Relaxed crystal structures

Ti4RuGe (I422), relaxed in r2SCAN:
{"group": "I422", "cell": {"a": 6.157, "c": 5.121}, "sites": [["Ti", "8j", 0.3407, 0.8407, 0.25], ["Ru", "2a", 0, 0, 0], ["Ge", "2b", 0, 0, 0.5]]}

Ti4RuGe (P3m1), relaxed in r2SCAN:
{"group": "P3m1", "cell": {"a": 4.428, "c": 5.453}, "sites": [["Ru", "1a", 0, 0, 0], ["Ti", "1b", "1/3", "2/3", 0.153], ["Ge", "1c", "2/3", "1/3", 0.3509], ["Ti", "1a", 0, 0, 0.5055], ["Ti", "1b", "1/3", "2/3", 0.6579], ["Ti", "1c", "2/3", "1/3", 0.8459]]}

Ti4RuGe (Cmmm), relaxed in r2SCAN:
{"group": "Cmmm", "cell": {"a": 4.359, "b": 9.783, "c": 4.396}, "sites": [["Ru", "2a", 0, 0, 0], ["Ge", "2c", 0.5, 0, 0.5], ["Ti", "4i", 0, 0.3384, 0], ["Ti", "4j", 0, 0.1615, 0.5]]}

Ti4RuGe (Pm), relaxed in r2SCAN:
{"group": "Pm", "cell": {"a": 7.285, "b": 6.232, "c": 7.369, "beta": 119.51}, "sites": [["Ti", "1a", 0, 0, 0], ["Ti", "1a", 0.2448, 0, 0.7233], ["Ti", "1a", 0.5244, 0, 0.2723], ["Ti", "1b", 0.2574, 0.5, 0.728], ["Ti", "1b", 0.5214, 0.5, 0.2633], ["Ti", "1b", 0.9996, 0.5, 0.9974], ["Ti", "2c", 0.2548, 0.2517, 0.3921], ["Ti", "2c", 0.6602, 0.2482, 0.994], ["Ti", "2c", 0.8544, 0.2496, 0.5951], ["Ru", "1a", 0.5647, 0, 0.6851], ["Ru", "2c", 0.2668, 0.2512, 0.9986], ["Ge", "1a", 0.9203, 0, 0.3258], ["Ge", "1b", 0.5904, 0.5, 0.6637], ["Ge", "1b", 0.9218, 0.5, 0.327]]}

Ti4RuGe (P-3m1), relaxed in r2SCAN:
{"group": "P-3m1", "cell": {"a": 4.433, "c": 21.872}, "sites": [["Ti", "1a", 0, 0, 0], ["Ti", "2d", "1/3", "2/3", 0.0572], ["Ge", "2d", "2/3", "1/3", 0.0648], ["Ti", "2c", 0, 0, 0.1235], ["Ge", "2d", "1/3", "2/3", 0.18], ["Ti", "2d", "2/3", "1/3", 0.1986], ["Ti", "2c", 0, 0, 0.253], ["Ti", "2d", "1/3", "2/3", 0.2972], ["Ti", "2d", "2/3", "1/3", 0.3406], ["Ru", "2c", 0, 0, 0.3786], ["Ti", "2d", "1/3", "2/3", 0.4222], ["Ru", "2d", "2/3", "1/3", 0.4608], ["Ti", "1b", 0, 0, 0.5]]}

Ti4RuGe (F-43m), relaxed in r2SCAN:
{"group": "F-43m", "cell": {"a": 11.696}, "sites": [["Ti", "24g", 0.5598, 0.25, 0.25], ["Ti", "24f", 0.2138, 0, 0], ["Ti", "16e", 0.3658, 0.3658, 0.3658], ["Ge", "16e", 0.144, 0.144, 0.144], ["Ru", "16e", 0.5828, 0.5828, 0.5828]]}

Ti4RuGe (C2/m), relaxed in r2SCAN:
{"group": "C2/m", "cell": {"a": 7.621, "b": 13.202, "c": 22.768, "beta": 96.41}, "sites": [["Ti", "4g", 0, 0.3333, 0], ["Ti", "4i", 0.7632, 0, 0.0568], ["Ti", "8j", 0.1468, 0.1279, 0.0568], ["Ge", "4i", 0.4055, 0, 0.0574], ["Ge", "8j", 0.8259, 0.1932, 0.0574], ["Ti", "8j", 0.0386, 0.3333, 0.1157], ["Ge", "4i", 0.6912, 0, 0.1703], ["Ge", "8j", 0.2396, 0.1828, 0.1703], ["Ti", "4i", 0.3549, 0, 0.1764], ["Ti", "8j", 0.9107, 0.1481, 0.1764], ["Ti", "8j", 0.0767, 0.3333, 0.2302], ["Ti", "4i", 0.0781, 0, 0.2345], ["Ti", "4i", 0.7633, 0, 0.2858], ["Ti", "8j", 0.2611, 0.1659, 0.2858], ["Ru", "4i", 0.4374, 0, 0.3172], ["Ru", "8j", 0.9398, 0.1659, 0.3172], ["Ti", "8j", 0.1193, 0.3333, 0.358], ["Ti", "4i", 0.12, 0, 0.3602], ["Ru", "4i", 0.7992, 0, 0.3983], ["Ru", "8j", 0.2995, 0.1668, 0.3983], ["Ti", "4i", 0.4792, 0, 0.4363], ["Ti", "8j", 0.9785, 0.167, 0.4363], ["Ti", "4i", 0.1635, 0, 0.4904], ["Ti", "8j", 0.1633, 0.3333, 0.4902]]}

Ti4RuGe (P3m1), relaxed in r2SCAN:
{"group": "P3m1", "cell": {"a": 4.45, "c": 64.775}, "sites": [["Ti", "1a", 0, 0, 0], ["Ti", "1b", "1/3", "2/3", 0.0206], ["Ge", "1c", "2/3", "1/3", 0.0208], ["Ti", "1a", 0, 0, 0.0414], ["Ge", "1b", "1/3", "2/3", 0.0621], ["Ti", "1c", "2/3", "1/3", 0.0623], ["Ti", "1a", 0, 0, 0.0829], ["Ti", "1b", "1/3", "2/3", 0.1035], ["Ge", "1c", "2/3", "1/3", 0.1038], ["Ti", "1a", 0, 0, 0.1244], ["Ge", "1b", "1/3", "2/3", 0.1449], ["Ti", "1c", "2/3", "1/3", 0.1456], ["Ti", "1a", 0, 0, 0.1661], ["Ti", "1b", "1/3", "2/3", 0.1855], ["Ge", "1c", "2/3", "1/3", 0.1877], ["Ti", "1a", 0, 0, 0.2071], ["Ge", "1b", "1/3", "2/3", 0.227], ["Ti", "1c", "2/3", "1/3", 0.2328], ["Ti", "1a", 0, 0, 0.2486], ["Ti", "1b", "1/3", "2/3", 0.2671], ["Ru", "1c", "2/3", "1/3", 0.2781], ["Ti", "1a", 0, 0, 0.2923], ["Ru", "1b", "1/3", "2/3", 0.3056], ["Ti", "1c", "2/3", "1/3", 0.3184], ["Ru", "1a", 0, 0, 0.3326], ["Ti", "1b", "1/3", "2/3", 0.3458], ["Ti", "1c", "2/3", "1/3", 0.3642], ["Ti", "1a", 0, 0, 0.3713], ["Ti", "1b", "1/3", "2/3", 0.3898], ["Ru", "1c", "2/3", "1/3", 0.403], ["Ti", "1a", 0, 0, 0.4169], ["Ru", "1b", "1/3", "2/3", 0.43], ["Ti", "1c", "2/3", "1/3", 0.4431], ["Ru", "1a", 0, 0, 0.4569], ["Ti", "1b", "1/3", "2/3", 0.4702], ["Ti", "1c", "2/3", "1/3", 0.4888], ["Ti", "1a", 0, 0, 0.4957], ["Ti", "1b", "1/3", "2/3", 0.5142], ["Ru", "1c", "2/3", "1/3", 0.5275], ["Ti", "1a", 0, 0, 0.5413], ["Ru", "1b", "1/3", "2/3", 0.5545], ["Ti", "1c", "2/3", "1/3", 0.5676], ["Ru", "1a", 0, 0, 0.5814], ["Ti", "1b", "1/3", "2/3", 0.5947], ["Ti", "1c", "2/3", "1/3", 0.6132], ["Ti", "1a", 0, 0, 0.6202], ["Ti", "1b", "1/3", "2/3", 0.6387], ["Ru", "1c", "2/3", "1/3", 0.6519], ["Ti", "1a", 0, 0, 0.6661], ["Ru", "1b", "1/3", "2/3", 0.679], ["Ti", "1c", "2/3", "1/3", 0.6918], ["Ru", "1a", 0, 0, 0.7066], ["Ti", "1b", "1/3", "2/3", 0.719], ["Ti", "1c", "2/3", "1/3", 0.7334], ["Ti", "1a", 0, 0, 0.7494], ["Ti", "1b", "1/3", "2/3", 0.769], ["Ge", "1c", "2/3", "1/3", 0.7726], ["Ti", "1a", 0, 0, 0.7923], ["Ge", "1b", "1/3", "2/3", 0.8125], ["Ti", "1c", "2/3", "1/3", 0.8138], ["Ti", "1a", 0, 0, 0.834], ["Ti", "1b", "1/3", "2/3", 0.8544], ["Ge", "1c", "2/3", "1/3", 0.8548], ["Ti", "1a", 0, 0, 0.8754], ["Ge", "1b", "1/3", "2/3", 0.8961], ["Ti", "1c", "2/3", "1/3", 0.8963], ["Ti", "1a", 0, 0, 0.9169], ["Ti", "1b", "1/3", "2/3", 0.9376], ["Ge", "1c", "2/3", "1/3", 0.9377], ["Ti", "1a", 0, 0, 0.9584], ["Ge", "1b", "1/3", "2/3", 0.9791], ["Ti", "1c", "2/3", "1/3", 0.9793]]}

Ti4RuGe (P21/m), relaxed in r2SCAN:
{"group": "P2_1/m", "cell": {"a": 7.277, "b": 3.145, "c": 8.449, "beta": 83.4}, "sites": [["Ti", "2e", 0.8645, 0.25, 0.0905], ["Ti", "2e", 0.347, 0.25, 0.4247], ["Ti", "2e", 0.9664, 0.25, 0.6462], ["Ti", "2e", 0.4776, 0.25, 0.8478], ["Ge", "2e", 0.2356, 0.25, 0.1323], ["Ru", "2e", 0.7285, 0.25, 0.3494]]}

Ti4RuGe (P21/m), relaxed in r2SCAN:
{"group": "P2_1/m", "cell": {"a": 5.373, "b": 4.441, "c": 38.732, "beta": 89.93}, "sites": [["Ge", "2e", 0.2495, 0.25, 0.0171], ["Ti", "2e", 0.7487, 0.25, 0.0169], ["Ti", "2e", -0.0002, 0.75, 0.0504], ["Ti", "2e", 0.4999, 0.75, 0.0504], ["Ge", "2e", 0.7502, 0.25, 0.0839], ["Ti", "2e", 0.2507, 0.25, 0.0841], ["Ge", "2e", 0.2493, 0.75, 0.1181], ["Ti", "2e", 0.7491, 0.75, 0.1179], ["Ti", "2e", 0.9991, 0.25, 0.1519], ["Ti", "2e", 0.4985, 0.25, 0.1511], ["Ge", "2e", 0.7485, 0.75, 0.1848], ["Ti", "2e", 0.2511, 0.75, 0.185], ["Ge", "2e", 0.2321, 0.25, 0.2211], ["Ti", "2e", 0.7265, 0.25, 0.2202], ["Ti", "2e", 0.0081, 0.75, 0.2534], ["Ti", "2e", 0.5002, 0.75, 0.2488], ["Ru", "2e", 0.8448, 0.25, 0.2852], ["Ti", "2e", 0.3491, 0.25, 0.2878], ["Ru", "2e", 0.1784, 0.75, 0.3179], ["Ti", "2e", 0.6836, 0.75, 0.3177], ["Ru", "2e", 0.5164, 0.25, 0.3504], ["Ti", "2e", 0.0154, 0.25, 0.3503], ["Ti", "2e", 0.8609, 0.75, 0.3902], ["Ti", "2e", 0.349, 0.75, 0.3815], ["Ti", "2e", 0.1652, 0.25, 0.4205], ["Ti", "2e", 0.6529, 0.25, 0.4122], ["Ru", "2e", 0.0002, 0.75, 0.452], ["Ti", "2e", 0.4997, 0.75, 0.4521], ["Ru", "2e", 0.3363, 0.25, 0.4838], ["Ti", "2e", 0.833, 0.25, 0.4844]]}

Ti4RuGe (Cmc21), relaxed in r2SCAN:
{"group": "Cmc2_1", "cell": {"a": 3.288, "b": 10.051, "c": 11.657}, "sites": [["Ti", "4a", 0, 0.2346, 0.26], ["Ge", "4a", 0, 0.9365, 0.2323], ["Ti", "4a", 0, 0.5434, 0.373], ["Ru", "4a", 0, 0.8467, 0.4448], ["Ti", "4a", 0, 0.171, 0.5244], ["Ti", "4a", 0, 0.4416, 0.6008]]}

Ti4RuGe (P1), relaxed in r2SCAN:
{"group": "P1", "cell": {"a": 5.299, "b": 7.549, "c": 28.932, "alpha": 84.45, "beta": 89.43, "gamma": 89.91}, "sites": [["Ti", "1a", 0, 0, 0], ["Ti", "1a", 0.0003, 0.4533, 0.1148], ["Ti", "1a", 0.0227, 0.4516, 0.3932], ["Ti", "1a", 0.0271, 0.6557, 0.9475], ["Ti", "1a", 0.0438, 0.2106, 0.8454], ["Ti", "1a", 0.0486, 0.2764, 0.7031], ["Ti", "1a", 0.0487, 0.7566, 0.7803], ["Ti", "1a", 0.0537, 0.8051, 0.6277], ["Ti", "1a", 0.0583, 0.3326, 0.5538], ["Ti", "1a", 0.0916, 0.8542, 0.4739], ["Ti", "1a", 0.2186, 0.5333, 0.8626], ["Ti", "1a", 0.2298, 0.1964, 0.4712], ["Ti", "1a", 0.2377, 0.2511, 0.3242], ["Ti", "1a", 0.2419, 0.7802, 0.246], ["Ti", "1a", 0.2506, 0.8361, 0.0966], ["Ti", "1a", 0.2549, 0.3665, 0.0156], ["Ti", "1a", 0.3498, 0.8722, 0.869], ["Ti", "1a", 0.3657, 0.5365, 0.4741], ["Ti", "1a", 0.381, 0.4189, 0.777], ["Ti", "1a", 0.383, 0.9425, 0.7033], ["Ti", "1a", 0.3882, 0.4715, 0.6279], ["Ti", "1a", 0.3913, 0.9988, 0.5537], ["Ti", "1a", 0.446, 0.9996, 0.3932], ["Ti", "1a", 0.4864, 0.1086, 0.9455], ["Ti", "1a", 0.4898, 0.621, 0.3399], ["Ti", "1a", 0.4923, 0.1623, 0.2276], ["Ti", "1a", 0.4975, 0.2031, 0.1145], ["Ti", "1a", 0.4968, 0.5577, 0.1708], ["Ti", "1a", 0.5097, 0.7429, 0.0017], ["Ti", "1a", 0.5269, 0.5258, 0.9338], ["Ti", "1a", 0.5388, 0.2334, 0.8585], ["Ti", "1a", 0.5956, 0.8597, 0.4725], ["Ti", "1a", 0.7057, 0.0739, 0.7797], ["Ti", "1a", 0.719, 0.6117, 0.7033], ["Ti", "1a", 0.7206, 0.1379, 0.6281], ["Ti", "1a", 0.7247, 0.666, 0.5529], ["Ti", "1a", 0.7292, 0.193, 0.48], ["Ti", "1a", 0.7298, 0.565, 0.849], ["Ti", "1a", 0.7378, 0.2517, 0.3231], ["Ti", "1a", 0.7419, 0.78, 0.2464], ["Ti", "1a", 0.749, 0.8363, 0.0962], ["Ti", "1a", 0.7546, 0.3661, 0.0147], ["Ti", "1a", 0.8263, 0.9013, 0.8783], ["Ti", "1a", 0.8616, 0.5323, 0.4723], ["Ti", "1a", 0.9841, 0.8697, 0.3399], ["Ti", "1a", 0.9916, 0.2954, 0.9326], ["Ti", "1a", 0.9932, 0.4119, 0.2276], ["Ti", "1a", 0.9954, 0.0584, 0.1706], ["Ru", "1a", 0.2152, 0.079, 0.7783], ["Ru", "1a", 0.217, 0.6121, 0.7033], ["Ru", "1a", 0.2205, 0.1375, 0.6285], ["Ru", "1a", 0.2248, 0.6665, 0.5516], ["Ru", "1a", 0.5434, 0.7508, 0.7799], ["Ru", "1a", 0.5504, 0.2761, 0.7031], ["Ru", "1a", 0.554, 0.8047, 0.6282], ["Ru", "1a", 0.5556, 0.3326, 0.5525], ["Ru", "1a", 0.8814, 0.4162, 0.7776], ["Ru", "1a", 0.8826, 0.9427, 0.7037], ["Ru", "1a", 0.8881, 0.4717, 0.6282], ["Ru", "1a", 0.8941, 0.9998, 0.5524], ["Ge", "1a", 0.0044, 0.6658, 0.0351], ["Ge", "1a", 0.4862, 0.9516, 0.3081], ["Ge", "1a", 0.4903, 0.4692, 0.2594], ["Ge", "1a", 0.4967, 0.9193, 0.1712], ["Ge", "1a", 0.5014, 0.0523, 0.034], ["Ge", "1a", 0.5019, 0.5324, 0.0824], ["Ge", "1a", 0.5149, 0.3562, 0.4018], ["Ge", "1a", 0.9525, 0.0888, 0.4017], ["Ge", "1a", 0.9912, 0.5627, 0.3082], ["Ge", "1a", 0.9919, 0.0813, 0.2593], ["Ge", "1a", 0.9953, 0.6966, 0.1711], ["Ge", "1a", 0.9999, 0.1483, 0.0819]]}

Ti4RuGe (P21/m), relaxed in r2SCAN:
{"group": "P2_1/m", "cell": {"a": 5.389, "b": 4.437, "c": 31.129, "beta": 92.84}, "sites": [["Ti", "2e", 0.014, 0.25, 0.0599], ["Ti", "2e", 0.1592, 0.25, 0.3938], ["Ti", "2e", 0.1013, 0.25, 0.6486], ["Ti", "2e", 0.3609, 0.25, 0.2248], ["Ti", "2e", 0.3279, 0.25, 0.9802], ["Ti", "2e", 0.315, 0.25, 0.5631], ["Ti", "2e", 0.4276, 0.25, 0.4754], ["Ti", "2e", 0.4404, 0.25, 0.8151], ["Ti", "2e", 0.638, 0.25, 0.3105], ["Ti", "2e", 0.5992, 0.25, 0.6476], ["Ti", "2e", 0.644, 0.25, 0.9014], ["Ti", "2e", 0.7008, 0.25, 0.1395], ["Ti", "2e", 0.868, 0.25, 0.2264], ["Ti", "2e", 0.9296, 0.25, 0.4752], ["Ti", "2e", 0.8703, 0.25, 0.7333], ["Ti", "2e", 0.9512, 0.25, 0.8232], ["Ru", "2e", 0.1458, 0.25, 0.9009], ["Ru", "2e", 0.204, 0.25, 0.1398], ["Ru", "2e", 0.5125, 0.25, 0.0591], ["Ru", "2e", 0.8292, 0.25, 0.9803], ["Ge", "2e", 0.1394, 0.25, 0.3105], ["Ge", "2e", 0.3726, 0.25, 0.7318], ["Ge", "2e", 0.6625, 0.25, 0.3932], ["Ge", "2e", 0.8158, 0.25, 0.5593]]}
